Relaxed structures from a DFT study of a vacancy of Al paired with O in place of N at the 180° domain wall on (21-30) in wurtzite AlN

They can include metastable forms and reference structures, such as a clean host or a free molecule. Learned potentials proposed many of the starting structures, and made any amorphous part.

The defect with the wall at one place (Al107N107O, charge -2), relaxed in r2SCAN+rVV10:
215
Lattice="9.9454 0 0 0 8.2116 0 -0.0002 2.931 27.5021" pbc="T T T"
N 2.646 0.242 0.377
N 7.618 0.242 0.377
Al 4.56 0.255 0.377
Al 9.532 0.255 0.378
N 0.158 1.986 0.718
Al 2.073 1.972 0.716
N 5.13 1.987 0.716
Al 7.045 1.973 0.715
N 2.64 5.528 1.397
Al 4.56 5.532 1.404
N 7.612 5.528 1.398
Al 9.532 5.532 1.405
N 0.169 7.282 1.712
Al 2.056 7.274 1.701
N 5.142 7.282 1.711
Al 7.029 7.275 1.701
N 2.652 2.592 2.388
Al 4.543 2.59 2.384
N 7.625 2.592 2.389
Al 9.515 2.59 2.385
N 0.166 4.344 2.728
Al 2.058 4.348 2.723
N 5.138 4.344 2.728
Al 7.03 4.349 2.724
N 2.646 7.868 3.398
Al 4.543 7.87 3.407
N 7.618 7.868 3.399
Al 9.515 7.87 3.408
N 0.16 1.417 3.738
Al 2.058 1.415 3.744
N 5.133 1.417 3.738
Al 7.03 1.415 3.745
N 2.646 4.932 4.416
Al 4.543 4.932 4.426
N 7.618 4.932 4.416
Al 9.515 4.932 4.427
N 0.159 6.692 4.75
N 5.132 6.693 4.75
Al 2.058 6.693 4.757
Al 7.031 6.693 4.759
N 2.645 2.002 5.428
Al 4.543 2.002 5.439
N 7.618 2.002 5.43
Al 9.516 2.001 5.439
N 0.159 3.76 5.769
Al 2.057 3.76 5.78
N 5.132 3.76 5.768
Al 7.03 3.761 5.781
N 2.646 7.279 6.44
N 7.618 7.279 6.442
Al 4.544 7.278 6.456
Al 9.516 7.278 6.456
N 0.16 0.825 6.776
Al 2.057 0.826 6.793
N 5.132 0.826 6.777
Al 7.029 0.827 6.796
N 2.646 4.346 7.46
Al 4.545 4.346 7.478
N 7.619 4.347 7.462
Al 9.518 4.346 7.479
N 0.16 6.107 7.793
Al 2.057 6.106 7.81
N 5.134 6.107 7.793
Al 7.03 6.108 7.813
N 2.646 1.411 8.467
Al 4.543 1.414 8.486
N 7.62 1.411 8.472
Al 9.518 1.413 8.484
N 0.16 3.168 8.809
Al 2.056 3.168 8.831
N 5.133 3.17 8.809
Al 7.03 3.169 8.831
N 2.654 6.695 9.482
Al 4.546 6.691 9.514
N 7.627 6.697 9.488
Al 9.519 6.687 9.517
N 0.166 8.447 9.813
Al 2.058 8.45 9.85
N 5.141 8.448 9.811
Al 7.028 8.451 9.856
N 2.653 3.758 10.502
Al 4.536 3.764 10.533
N 7.63 3.756 10.502
Al 9.519 3.757 10.54
N 0.16 5.5 10.809
Al 2.072 5.508 10.831
N 5.134 5.505 10.81
Al 7.054 5.505 10.836
N 2.646 9.052 11.489
Al 4.559 9.065 11.508
N 7.606 9.068 11.506
Al 9.507 9.076 11.491
N 0.16 2.568 11.834
N 5.118 2.587 11.833
Al 2.069 2.565 11.869
Al 7.029 2.583 11.866
Al 0.264 6.123 12.621
N 2.16 6.128 12.581
Al 5.243 6.116 12.616
N 7.152 6.099 12.594
O 9.516 7.747 12.674
N 4.705 7.845 12.883
Al 2.766 7.849 12.974
Al 7.689 7.84 12.969
N 2.177 3.196 13.606
Al 5.213 3.192 13.647
N 7.115 3.186 13.61
Al 0.244 3.169 13.668
Al 2.736 4.938 13.94
N 4.624 4.947 13.924
Al 7.738 4.91 13.946
N 9.617 4.963 13.906
N 2.387 8.446 14.597
N 7.091 8.446 14.61
Al 5.156 8.455 14.623
Al 2.709 1.966 14.943
Al 7.76 1.984 14.95
N 4.641 2.032 14.963
N 9.55 2.152 14.971
N 2.152 5.502 15.631
Al 5.228 5.519 15.641
N 7.109 5.495 15.621
Al 0.24 5.531 15.653
Al 2.698 7.292 15.941
N 4.643 7.253 15.999
Al 7.758 7.273 15.964
N 9.546 7.139 16.109
Al 0.244 2.542 16.604
Al 5.227 2.585 16.647
N 2.155 2.577 16.658
N 7.106 2.577 16.666
Al 2.724 4.333 16.973
N 4.628 4.341 16.998
Al 7.743 4.33 16.963
N 9.628 4.307 17.024
Al 0.243 7.845 17.618
N 2.153 7.858 17.681
Al 5.225 7.858 17.656
N 7.104 7.869 17.683
Al 2.731 9.613 17.982
N 4.629 9.619 18.016
Al 7.721 9.615 17.984
N 9.611 9.607 18.024
Al 0.253 4.937 18.666
N 2.156 4.93 18.694
Al 5.234 4.933 18.663
N 7.13 4.932 18.683
Al 2.738 6.69 19.003
N 4.637 6.684 19.039
Al 7.736 6.694 18.991
N 9.623 6.687 19.073
Al 0.258 10.206 19.676
N 2.158 10.209 19.71
Al 5.234 10.207 19.679
N 7.13 10.211 19.71
Al 2.747 3.756 20.017
N 4.646 3.756 20.044
Al 7.725 3.759 20.012
N 9.619 3.754 20.054
Al 0.267 7.28 20.712
N 2.165 7.279 20.733
Al 5.239 7.276 20.698
N 7.133 7.277 20.723
Al 2.751 9.037 21.037
Al 7.726 9.036 21.035
N 4.649 9.036 21.063
N 9.622 9.04 21.072
Al 0.266 4.345 21.716
N 2.165 4.345 21.739
Al 5.241 4.344 21.712
N 7.137 4.346 21.735
Al 2.756 6.103 22.056
N 4.652 6.102 22.079
Al 7.729 6.105 22.051
N 9.625 6.102 22.091
Al 0.268 9.626 22.738
Al 5.242 9.623 22.734
N 2.168 9.625 22.758
N 7.139 9.624 22.756
Al 2.757 3.173 23.068
N 4.654 3.173 23.09
Al 7.731 3.173 23.065
N 9.627 3.174 23.096
Al 5.245 6.691 23.749
Al 0.272 6.691 23.756
N 2.17 6.689 23.772
N 7.141 6.689 23.769
Al 2.76 8.447 24.086
N 4.656 8.449 24.109
Al 7.733 8.447 24.085
N 9.629 8.45 24.113
Al 0.274 3.758 24.773
N 2.165 3.763 24.78
Al 5.247 3.757 24.77
N 7.138 3.762 24.779
Al 2.762 5.515 25.111
N 4.653 5.513 25.12
Al 7.734 5.516 25.11
N 9.625 5.514 25.125
Al 0.277 9.043 25.795
N 2.164 9.036 25.797
Al 5.25 9.043 25.792
N 7.136 9.036 25.796
Al 2.747 10.786 26.09
N 4.667 10.789 26.11
Al 7.72 10.786 26.09
N 9.64 10.789 26.112
Al 0.262 6.133 26.782
N 2.178 6.119 26.793
Al 5.235 6.133 26.779
N 7.15 6.119 26.791
Al 2.748 7.851 27.117
N 4.663 7.864 27.131
Al 7.721 7.851 27.117
N 9.635 7.864 27.133

The defect with the wall at one place (Al107N107O, charge -2), relaxed in r2SCAN+rVV10:
215
Lattice="9.9454 0 0 0 8.2116 0 -0.0002 2.931 27.5021" pbc="T T T"
N 2.644 0.242 0.376
N 7.616 0.242 0.377
Al 4.558 0.255 0.378
Al 9.531 0.256 0.378
N 0.156 1.988 0.718
Al 2.071 1.973 0.716
N 5.128 1.988 0.718
Al 7.043 1.973 0.716
N 2.637 5.528 1.397
Al 4.557 5.532 1.405
N 7.609 5.528 1.398
Al 9.529 5.533 1.405
N 0.166 7.282 1.712
Al 2.054 7.275 1.701
N 5.139 7.282 1.713
Al 7.026 7.275 1.702
N 2.648 2.591 2.389
Al 4.539 2.59 2.386
N 7.621 2.592 2.391
Al 9.512 2.591 2.385
N 0.161 4.344 2.728
Al 2.054 4.349 2.723
N 5.134 4.344 2.729
Al 7.026 4.349 2.724
N 2.641 7.868 3.399
Al 4.538 7.87 3.409
N 7.613 7.868 3.4
Al 9.51 7.871 3.408
N 0.154 1.417 3.739
Al 2.053 1.414 3.746
N 5.127 1.417 3.741
Al 7.025 1.415 3.748
N 2.64 4.932 4.416
Al 4.537 4.933 4.428
N 7.612 4.932 4.418
Al 9.509 4.933 4.426
N 0.152 6.693 4.75
Al 2.052 6.693 4.759
N 5.125 6.693 4.754
Al 7.024 6.694 4.762
N 2.638 2.001 5.431
Al 4.536 2.001 5.443
N 7.61 2.001 5.434
Al 9.508 2.001 5.439
N 0.151 3.76 5.767
Al 2.049 3.76 5.779
N 5.124 3.76 5.77
Al 7.022 3.761 5.782
N 2.637 7.279 6.443
N 7.609 7.279 6.447
Al 4.535 7.279 6.46
Al 9.507 7.279 6.455
N 0.15 0.827 6.777
Al 2.048 0.827 6.798
N 5.123 0.827 6.784
Al 7.02 0.827 6.804
N 2.637 4.345 7.458
Al 4.534 4.346 7.479
N 7.609 4.347 7.462
Al 9.507 4.345 7.475
N 0.15 6.104 7.79
Al 2.049 6.105 7.814
N 5.122 6.105 7.799
Al 7.019 6.106 7.819
N 2.637 1.412 8.474
Al 4.536 1.413 8.498
N 7.606 1.413 8.484
Al 9.505 1.413 8.486
N 0.15 3.17 8.806
Al 2.047 3.171 8.83
N 5.123 3.174 8.812
Al 7.019 3.176 8.837
N 2.639 6.689 9.486
Al 4.537 6.692 9.515
N 7.607 6.689 9.493
Al 9.504 6.689 9.501
N 0.145 8.449 9.807
Al 2.042 8.445 9.849
N 5.125 8.452 9.829
Al 7.022 8.447 9.868
Al 9.506 3.749 10.53
N 2.645 3.763 10.498
Al 4.536 3.755 10.537
N 7.613 3.763 10.509
N 0.153 5.502 10.818
N 5.13 5.511 10.847
Al 2.041 5.515 10.866
Al 7.025 5.524 10.89
N 2.622 9.034 11.517
N 7.642 9.027 11.546
Al 9.517 9.053 11.53
Al 4.509 9.041 11.553
N 0.152 2.568 11.826
N 5.116 2.569 11.835
Al 2.063 2.574 11.851
Al 7.039 2.57 11.864
N 2.596 6.123 12.515
Al 4.513 6.141 12.532
Al 9.547 6.129 12.518
N 7.646 6.154 12.524
O 0.244 7.795 12.608
N 5.122 7.85 12.815
Al 2.045 7.874 12.939
Al 7.002 7.864 12.928
N 2.17 3.176 13.597
Al 5.231 3.204 13.643
N 7.13 3.192 13.601
Al 0.245 3.167 13.661
N 4.634 4.936 13.946
N 9.665 4.949 13.92
Al 2.715 4.904 13.968
Al 7.75 4.901 13.973
N 2.632 8.418 14.539
Al 4.987 8.454 14.634
N 7.028 8.467 14.666
Al 2.737 1.979 14.934
Al 7.765 1.957 14.941
N 4.642 2.069 14.968
N 9.568 2.122 14.957
Al 0.249 5.539 15.646
N 2.152 5.499 15.636
Al 5.245 5.518 15.635
N 7.124 5.504 15.621
Al 2.728 7.268 15.949
Al 7.767 7.297 15.938
N 4.642 7.227 16.031
N 9.568 7.161 16.079
Al 0.245 2.542 16.594
N 2.159 2.569 16.645
Al 5.25 2.589 16.645
N 7.127 2.585 16.663
Al 2.739 4.326 16.974
N 4.641 4.34 17.001
Al 7.753 4.335 16.964
N 9.637 4.31 17.015
Al 0.247 7.847 17.608
N 2.159 7.859 17.669
Al 5.248 7.856 17.66
N 7.125 7.869 17.684
Al 2.743 9.612 17.976
N 4.642 9.618 18.01
Al 7.731 9.618 17.98
N 9.621 9.61 18.019
Al 0.263 4.936 18.66
N 2.166 4.929 18.689
Al 5.243 4.935 18.663
N 7.14 4.935 18.683
Al 2.748 6.692 18.998
N 4.646 6.686 19.042
Al 7.747 6.696 18.99
N 9.634 6.687 19.063
Al 0.267 10.207 19.671
N 2.168 10.209 19.704
Al 5.243 10.208 19.676
N 7.138 10.213 19.708
Al 2.756 3.756 20.015
N 4.654 3.756 20.043
Al 7.733 3.76 20.011
N 9.628 3.755 20.049
Al 0.274 7.28 20.706
N 2.172 7.279 20.727
Al 5.247 7.277 20.7
N 7.142 7.278 20.723
Al 2.759 9.038 21.033
Al 7.733 9.037 21.032
N 4.656 9.038 21.062
N 9.63 9.04 21.068
Al 0.272 4.346 21.713
N 2.171 4.346 21.735
Al 5.247 4.345 21.712
N 7.143 4.347 21.734
Al 2.761 6.104 22.053
N 4.658 6.102 22.079
Al 7.735 6.106 22.05
N 9.631 6.103 22.087
Al 0.273 9.627 22.735
Al 5.247 9.625 22.733
N 2.172 9.626 22.754
N 7.145 9.625 22.754
Al 2.762 3.174 23.066
N 4.659 3.174 23.09
Al 7.735 3.174 23.064
N 9.631 3.175 23.093
Al 5.248 6.691 23.749
Al 0.275 6.692 23.753
N 2.173 6.689 23.769
N 7.145 6.689 23.768
Al 2.763 8.448 24.084
N 4.66 8.45 24.108
Al 7.736 8.448 24.084
N 9.633 8.451 24.111
Al 0.276 3.759 24.772
N 2.168 3.763 24.779
Al 5.249 3.758 24.77
N 7.14 3.763 24.778
Al 2.764 5.516 25.11
N 4.654 5.514 25.12
Al 7.736 5.516 25.11
N 9.627 5.515 25.123
Al 0.278 9.044 25.794
N 2.165 9.037 25.795
Al 5.251 9.043 25.792
N 7.138 9.037 25.795
Al 2.748 10.786 26.09
N 4.668 10.79 26.11
Al 7.721 10.786 26.09
N 9.641 10.79 26.111
Al 0.262 6.134 26.781
N 2.178 6.119 26.792
Al 5.235 6.134 26.78
N 7.15 6.119 26.792
Al 2.748 7.852 27.116
N 4.663 7.865 27.131
Al 7.72 7.851 27.116
N 9.635 7.865 27.132

The defect with the wall at one place (Al107N107O, charge -2), relaxed in r2SCAN+rVV10:
215
Lattice="9.9454 0 0 0 8.2116 0 -0.0002 2.931 27.5021" pbc="T T T"
N 2.649 0.242 0.378
N 7.621 0.242 0.378
Al 4.563 0.255 0.38
Al 9.535 0.256 0.38
N 0.161 1.988 0.719
Al 2.076 1.972 0.717
N 5.133 1.988 0.719
Al 7.048 1.973 0.717
N 2.641 5.528 1.398
Al 4.561 5.532 1.406
N 7.613 5.528 1.398
Al 9.533 5.533 1.406
N 0.17 7.282 1.714
Al 2.057 7.275 1.702
N 5.143 7.282 1.715
Al 7.03 7.275 1.703
N 2.652 2.592 2.39
Al 4.542 2.591 2.386
N 7.624 2.592 2.391
Al 9.515 2.591 2.385
N 0.164 4.344 2.73
Al 2.057 4.349 2.724
N 5.137 4.345 2.731
Al 7.029 4.349 2.725
N 2.643 7.869 3.4
Al 4.54 7.871 3.411
N 7.616 7.869 3.401
Al 9.513 7.871 3.409
N 0.156 1.418 3.739
Al 2.054 1.415 3.747
N 5.129 1.418 3.742
Al 7.027 1.415 3.749
N 2.641 4.933 4.417
Al 4.538 4.934 4.429
N 7.613 4.933 4.418
Al 9.51 4.934 4.427
N 0.153 6.694 4.752
Al 2.053 6.694 4.76
N 5.126 6.694 4.755
Al 7.025 6.694 4.763
N 2.639 2.002 5.431
Al 4.537 2.002 5.443
N 7.611 2.002 5.434
Al 9.509 2.003 5.439
N 0.151 3.761 5.769
Al 2.05 3.762 5.781
N 5.124 3.762 5.772
Al 7.022 3.762 5.783
N 2.637 7.28 6.444
N 7.609 7.28 6.447
Al 4.534 7.28 6.461
Al 9.507 7.28 6.457
N 0.149 0.828 6.776
Al 2.048 0.828 6.797
N 5.122 0.828 6.784
Al 7.019 0.828 6.803
N 2.635 4.348 7.459
Al 4.532 4.348 7.48
N 7.608 4.349 7.462
Al 9.505 4.348 7.476
N 0.149 6.107 7.793
Al 2.047 6.107 7.815
N 5.121 6.108 7.801
Al 7.018 6.108 7.82
N 2.636 1.414 8.472
Al 4.533 1.414 8.496
N 7.604 1.415 8.481
Al 9.502 1.415 8.483
N 0.147 3.171 8.806
Al 2.046 3.173 8.833
N 5.12 3.174 8.813
Al 7.016 3.176 8.837
N 2.635 6.695 9.489
Al 4.534 6.695 9.52
N 7.605 6.694 9.495
Al 9.504 6.693 9.507
N 0.143 8.456 9.806
Al 2.039 8.453 9.849
N 5.121 8.457 9.83
Al 7.02 8.453 9.866
N 2.636 3.761 10.5
Al 4.533 3.759 10.532
N 7.604 3.759 10.507
Al 9.501 3.752 10.525
N 0.143 5.506 10.825
N 5.123 5.516 10.848
Al 2.04 5.518 10.863
Al 7.021 5.523 10.88
N 2.613 9.042 11.519
N 7.638 9.031 11.542
Al 9.517 9.052 11.528
Al 4.505 9.037 11.553
N 0.158 2.58 11.851
Al 2.043 2.587 11.888
N 5.122 2.577 11.857
Al 7.017 2.579 11.898
N 2.621 6.115 12.528
N 7.64 6.134 12.547
Al 9.515 6.106 12.55
Al 4.507 6.124 12.566
O 0.23 7.779 12.595
N 5.121 7.851 12.818
Al 2.033 7.877 12.93
Al 7.005 7.872 12.916
N 2.639 3.206 13.521
N 7.596 3.194 13.522
Al 4.553 3.212 13.564
Al 9.531 3.207 13.578
Al 2.057 4.928 13.883
Al 7.044 4.917 13.891
N 0.159 4.967 13.853
N 5.121 4.953 13.869
N 2.581 8.412 14.54
Al 5.026 8.462 14.635
N 7.045 8.456 14.662
Al 7.803 1.921 14.978
Al 2.687 1.955 14.958
N 4.652 2.045 14.986
N 9.642 2.091 14.968
Al 0.24 5.54 15.68
N 2.179 5.499 15.654
Al 5.234 5.527 15.678
N 7.136 5.508 15.656
Al 2.732 7.265 15.941
Al 7.776 7.279 15.939
N 4.642 7.239 16.026
N 9.574 7.165 16.084
Al 0.268 2.544 16.601
Al 5.265 2.585 16.634
N 2.17 2.573 16.66
N 7.144 2.579 16.661
Al 2.755 4.326 16.971
N 4.649 4.332 17.007
Al 7.765 4.331 16.96
N 9.645 4.305 17.021
Al 0.259 7.849 17.612
N 2.17 7.86 17.67
Al 5.255 7.86 17.662
N 7.133 7.868 17.684
Al 2.759 9.61 17.983
N 4.657 9.621 18.013
Al 7.743 9.613 17.987
N 9.632 9.611 18.024
Al 0.275 4.934 18.667
N 2.177 4.926 18.692
Al 5.255 4.931 18.67
N 7.151 4.929 18.685
Al 2.757 6.69 18.997
N 4.656 6.684 19.041
Al 7.755 6.692 18.99
N 9.644 6.686 19.065
Al 0.278 10.204 19.676
N 2.179 10.207 19.708
Al 5.254 10.207 19.679
N 7.149 10.211 19.711
Al 2.766 3.755 20.017
N 4.664 3.754 20.047
Al 7.744 3.757 20.014
N 9.639 3.752 20.053
Al 0.283 7.278 20.708
N 2.182 7.278 20.728
Al 5.256 7.275 20.7
N 7.151 7.276 20.724
Al 2.768 9.035 21.037
Al 7.742 9.034 21.035
N 4.666 9.035 21.064
N 9.639 9.038 21.071
Al 0.281 4.344 21.717
N 2.18 4.344 21.738
Al 5.256 4.343 21.715
N 7.152 4.345 21.737
Al 2.77 6.103 22.054
N 4.667 6.101 22.08
Al 7.744 6.104 22.052
N 9.64 6.102 22.088
Al 0.281 9.625 22.738
Al 5.255 9.623 22.735
N 2.181 9.624 22.757
N 7.153 9.623 22.756
Al 2.77 3.172 23.068
N 4.667 3.172 23.092
Al 7.743 3.172 23.067
N 9.639 3.173 23.096
Al 0.283 6.691 23.755
N 2.181 6.688 23.77
Al 5.256 6.69 23.75
N 7.153 6.688 23.769
Al 2.77 8.446 24.087
N 4.667 8.448 24.11
Al 7.743 8.446 24.086
N 9.64 8.449 24.113
Al 0.283 3.758 24.774
N 2.175 3.762 24.78
Al 5.256 3.757 24.772
N 7.147 3.762 24.78
Al 2.771 5.515 25.112
N 4.661 5.513 25.121
Al 7.743 5.515 25.111
N 9.633 5.514 25.124
Al 0.284 9.043 25.796
N 2.171 9.036 25.797
Al 5.257 9.043 25.794
N 7.144 9.036 25.797
Al 2.754 10.785 26.091
N 4.674 10.789 26.112
Al 7.727 10.785 26.091
N 9.647 10.79 26.113
Al 0.268 6.134 26.783
N 2.183 6.118 26.793
Al 5.24 6.134 26.781
N 7.155 6.118 26.793
Al 2.753 7.851 27.118
N 4.668 7.864 27.133
Al 7.725 7.851 27.118
N 9.64 7.865 27.134

The defect with the wall at one place (Al107N107O, charge -2), relaxed in r2SCAN+rVV10:
215
Lattice="9.9454 0 0 0 8.2116 0 -0.0002 2.931 27.5021" pbc="T T T"
N 2.65 0.242 0.377
N 7.622 0.242 0.378
Al 4.564 0.256 0.379
Al 9.536 0.256 0.38
N 0.161 1.988 0.719
Al 2.076 1.973 0.717
N 5.134 1.988 0.718
Al 7.049 1.973 0.717
N 2.642 5.528 1.398
Al 4.562 5.532 1.406
N 7.614 5.528 1.399
Al 9.534 5.533 1.407
N 0.171 7.282 1.714
Al 2.058 7.275 1.702
N 5.144 7.282 1.714
Al 7.031 7.275 1.702
N 2.653 2.592 2.39
Al 4.543 2.59 2.385
N 7.625 2.591 2.391
Al 9.516 2.591 2.386
N 0.165 4.344 2.73
Al 2.057 4.348 2.724
N 5.138 4.344 2.73
Al 7.03 4.349 2.725
N 2.644 7.868 3.4
Al 4.541 7.87 3.409
N 7.617 7.868 3.401
Al 9.514 7.87 3.409
N 0.158 1.417 3.739
Al 2.055 1.414 3.746
N 5.13 1.417 3.74
Al 7.028 1.414 3.748
N 2.642 4.931 4.417
Al 4.539 4.932 4.428
N 7.615 4.931 4.419
Al 9.512 4.932 4.428
N 0.155 6.692 4.751
Al 2.054 6.693 4.76
N 5.128 6.692 4.753
Al 7.027 6.693 4.761
N 2.64 2.001 5.43
Al 4.538 2.001 5.441
N 7.612 2 5.433
Al 9.51 2.001 5.44
N 0.153 3.759 5.769
Al 2.051 3.76 5.781
N 5.126 3.76 5.771
Al 7.024 3.76 5.783
N 2.638 7.278 6.443
N 7.611 7.278 6.445
Al 4.536 7.278 6.459
Al 9.509 7.278 6.457
N 0.151 0.826 6.777
Al 2.049 0.826 6.796
N 5.125 0.826 6.779
Al 7.021 0.826 6.801
N 2.637 4.345 7.46
Al 4.535 4.345 7.48
N 7.61 4.345 7.463
Al 9.508 4.344 7.478
N 0.152 6.104 7.792
Al 2.05 6.105 7.815
N 5.123 6.105 7.797
Al 7.02 6.105 7.817
N 2.637 1.412 8.471
Al 4.535 1.412 8.491
N 7.608 1.411 8.479
Al 9.505 1.412 8.487
N 0.15 3.168 8.809
Al 2.048 3.17 8.833
N 5.123 3.17 8.811
Al 7.02 3.17 8.838
N 2.637 6.692 9.489
Al 4.537 6.692 9.515
N 7.608 6.689 9.49
Al 9.506 6.688 9.506
Al 2.039 8.45 9.846
N 0.143 8.451 9.811
N 5.127 8.454 9.82
Al 7.026 8.448 9.863
Al 9.507 3.746 10.532
N 2.64 3.759 10.502
Al 4.539 3.752 10.533
N 7.609 3.751 10.512
N 0.147 5.504 10.826
N 5.127 5.509 10.838
Al 2.042 5.515 10.862
Al 7.024 5.516 10.87
N 2.62 9.041 11.51
Al 4.513 9.04 11.535
N 7.636 9.021 11.542
Al 9.521 9.042 11.541
N 0.156 2.573 11.858
Al 2.048 2.586 11.885
N 5.128 2.577 11.863
Al 7.026 2.572 11.899
N 2.627 6.099 12.534
N 7.64 6.12 12.532
Al 4.515 6.101 12.555
Al 9.519 6.106 12.552
O 0.266 7.775 12.608
N 5.097 7.839 12.799
Al 2.078 7.868 12.92
Al 6.987 7.852 12.916
N 2.651 3.173 13.542
Al 4.526 3.187 13.596
N 7.62 3.176 13.553
Al 9.516 3.162 13.615
N 0.141 4.953 13.849
Al 2.046 4.904 13.881
N 5.128 4.941 13.864
Al 7.054 4.926 13.888
N 2.717 8.476 14.524
N 7.112 8.39 14.628
Al 4.8 8.464 14.591
Al 1.996 1.944 14.881
Al 7.082 1.968 14.915
N 0.16 2.103 14.911
N 5.117 2.069 14.916
N 2.175 5.506 15.642
Al 0.241 5.534 15.671
Al 5.244 5.543 15.666
N 7.148 5.516 15.654
Al 2.72 7.272 15.95
Al 7.818 7.298 15.918
N 4.623 7.241 16.024
N 9.619 7.171 16.08
Al 0.25 2.572 16.647
N 2.198 2.579 16.686
Al 5.229 2.61 16.678
N 7.149 2.603 16.699
Al 2.756 4.327 16.959
Al 7.754 4.349 16.969
N 9.628 4.317 17.022
N 4.648 4.356 17.005
Al 0.264 7.853 17.621
Al 5.266 7.862 17.645
N 2.169 7.868 17.672
N 7.144 7.87 17.671
Al 2.766 9.616 17.982
N 4.661 9.618 18.019
Al 7.747 9.614 17.983
N 9.63 9.614 18.032
Al 0.276 4.944 18.668
N 2.177 4.935 18.686
Al 5.254 4.944 18.673
N 7.148 4.94 18.693
Al 2.761 6.696 18.995
N 4.66 6.696 19.037
Al 7.753 6.702 18.99
N 9.642 6.692 19.067
Al 0.282 10.208 19.682
N 2.18 10.21 19.713
Al 5.257 10.21 19.684
N 7.151 10.214 19.713
Al 2.764 3.76 20.012
N 4.664 3.759 20.044
Al 7.744 3.762 20.014
N 9.64 3.758 20.051
Al 0.285 7.282 20.71
N 2.183 7.282 20.727
Al 5.257 7.281 20.699
N 7.152 7.282 20.724
Al 2.769 9.039 21.039
Al 7.744 9.039 21.037
N 4.667 9.04 21.066
N 9.64 9.042 21.073
Al 0.282 4.348 21.716
N 2.181 4.348 21.736
Al 5.256 4.347 21.714
N 7.153 4.348 21.737
Al 2.771 6.106 22.053
N 4.668 6.105 22.078
Al 7.744 6.108 22.052
N 9.64 6.105 22.089
Al 0.282 9.628 22.741
Al 5.256 9.626 22.737
N 2.182 9.627 22.759
N 7.154 9.627 22.758
Al 2.771 3.176 23.067
N 4.667 3.176 23.091
Al 7.744 3.176 23.067
N 9.64 3.177 23.095
Al 5.256 6.693 23.75
Al 0.284 6.693 23.755
N 2.182 6.69 23.77
N 7.153 6.691 23.769
Al 2.771 8.448 24.088
Al 7.744 8.448 24.087
N 4.668 8.451 24.11
N 9.64 8.452 24.114
Al 0.283 3.76 24.774
N 2.175 3.764 24.78
Al 5.256 3.759 24.772
N 7.148 3.764 24.78
Al 2.771 5.517 25.111
N 4.662 5.516 25.12
Al 7.744 5.517 25.111
N 9.634 5.516 25.124
Al 0.285 9.045 25.797
N 2.172 9.037 25.798
Al 5.258 9.044 25.795
N 7.144 9.037 25.797
Al 2.755 10.787 26.091
N 4.675 10.791 26.111
Al 7.727 10.787 26.091
N 9.648 10.791 26.113
Al 0.268 6.135 26.783
N 2.184 6.119 26.793
Al 5.241 6.135 26.781
N 7.156 6.119 26.793
Al 2.754 7.852 27.118
N 4.669 7.865 27.133
Al 7.726 7.852 27.118
N 9.641 7.866 27.134
